Relaxed crystal structures

HgWO4 (C2/c), relaxed in r2SCAN:
{"group": "C2/c", "cell": {"a": 11.377, "b": 6.073, "c": 5.145, "beta": 112.6}, "sites": [["Hg", "4c", 0.25, 0.25, 0], ["W", "4e", 0, 0.188, 0.25], ["O", "8f", 0.0962, 0.0918, 0.0302], ["O", "8f", 0.1152, 0.365, 0.4734]]}

Hg3WO6 (R-3), relaxed in r2SCAN:
{"group": "R-3", "cell": {"a": 9.618, "c": 11.429}, "sites": [["W", "3a", 0, 0, 0], ["Hg", "9d", "1/3", "1/6", "1/6"], ["O", "18f", 0.1522, 0.976, 0.0943]]}

Hg3WO6 (P42/mnm), no spin, relaxed in r2SCAN:
{"group": "P4_2/mnm", "cell": {"a": 5.456, "c": 9.612}, "sites": [["Hg", "2a", 0, 0, 0], ["Hg", "4d", 0, 0.5, 0.25], ["W", "2b", 0, 0, 0.5], ["O", "4f", 0.2579, 0.2579, 0], ["O", "8j", 0.1793, 0.1793, 0.3575]]}

Pb3WO6 (R3), relaxed in r2SCAN:
{"group": "R3", "cell": {"a": 6.09, "c": 14.859}, "sites": [["W", "3a", 0, 0, 0], ["Pb", "3a", 0, 0, 0.2755], ["Pb", "3a", 0, 0, 0.5156], ["Pb", "3a", 0, 0, 0.7829], ["O", "9b", 0.0708, 0.2943, 0.0583], ["O", "9b", 0.9712, 0.7371, 0.9061]]}

Pb3WO6 (P21/c), relaxed in r2SCAN:
{"group": "P2_1/n", "cell": {"a": 5.662, "b": 6.402, "c": 8.474, "beta": 91.17}, "sites": [["W", "2a", 0, 0, 0], ["Pb", "2d", 0, 0, 0.5], ["Pb", "4e", 0.5072, 0.9556, 0.2297], ["O", "4e", 0.0985, 0.0684, 0.2145], ["O", "4e", 0.7054, 0.1536, 0.0236], ["O", "4e", 0.1592, 0.2439, 0.9262]]}

Pb3WO6 (R-3), relaxed in r2SCAN:
{"group": "R-3", "cell": {"a": 10.297, "c": 10.856}, "sites": [["W", "3a", 0, 0, 0], ["W", "3b", 0, 0, 0.5], ["Pb", "18f", 0.038, 0.2622, 0.2062], ["O", "18f", 0.0525, 0.1752, 0.3998], ["O", "18f", 0.1583, 0.1448, 0.1043]]}

Tl4WO5 (I4), relaxed in r2SCAN:
{"group": "I4", "cell": {"a": 9.516, "c": 4.026}, "sites": [["W", "2a", 0, 0, 0], ["O", "2a", 0, 0, 0.4481], ["O", "8c", 0.1414, 0.1411, 0.9418], ["Tl", "8c", 0.1983, 0.4081, -0.0291]]}

Tl4WO5 (I4), no spin, relaxed in r2SCAN:
{"group": "I4", "cell": {"a": 9.515, "c": 4.026}, "sites": [["Tl", "8c", 0.0919, 0.3017, 0], ["W", "2a", 0, 0, 0.5291], ["O", "2a", 0, 0, 0.9772], ["O", "8c", 0.1411, 0.1414, 0.4709]]}

Sr3WO6 (R-3), relaxed in r2SCAN:
{"group": "R-3", "cell": {"a": 6.045, "c": 14.152}, "sites": [["Sr", "3a", 0, 0, 0], ["Sr", "6c", 0, 0, 0.2631], ["W", "3b", 0, 0, 0.5], ["O", "18f", 0.0465, 0.2796, 0.5793]]}

Sn3WO6 (R3m), relaxed in r2SCAN:
{"group": "R3m", "cell": {"a": 5.899, "c": 18.127}, "sites": [["Sn", "3a", 0, 0, 0], ["Sn", "3a", 0, 0, 0.2241], ["Sn", "3a", 0, 0, 0.5242], ["W", "3a", 0, 0, 0.6918], ["O", "9b", 0.1596, 0.8404, 0.7347], ["O", "9b", 0.1868, 0.8132, 0.2761]]}

Pb3WO6 (R3m), no spin, relaxed in r2SCAN:
{"group": "R3m", "cell": {"a": 6.065, "c": 16.485}, "sites": [["Pb", "3a", 0, 0, 0], ["Pb", "3a", 0, 0, 0.2214], ["Pb", "3a", 0, 0, 0.5125], ["W", "3a", 0, 0, 0.7039], ["O", "9b", 0.1554, 0.8446, 0.7541], ["O", "9b", 0.1912, 0.8088, 0.2843]]}
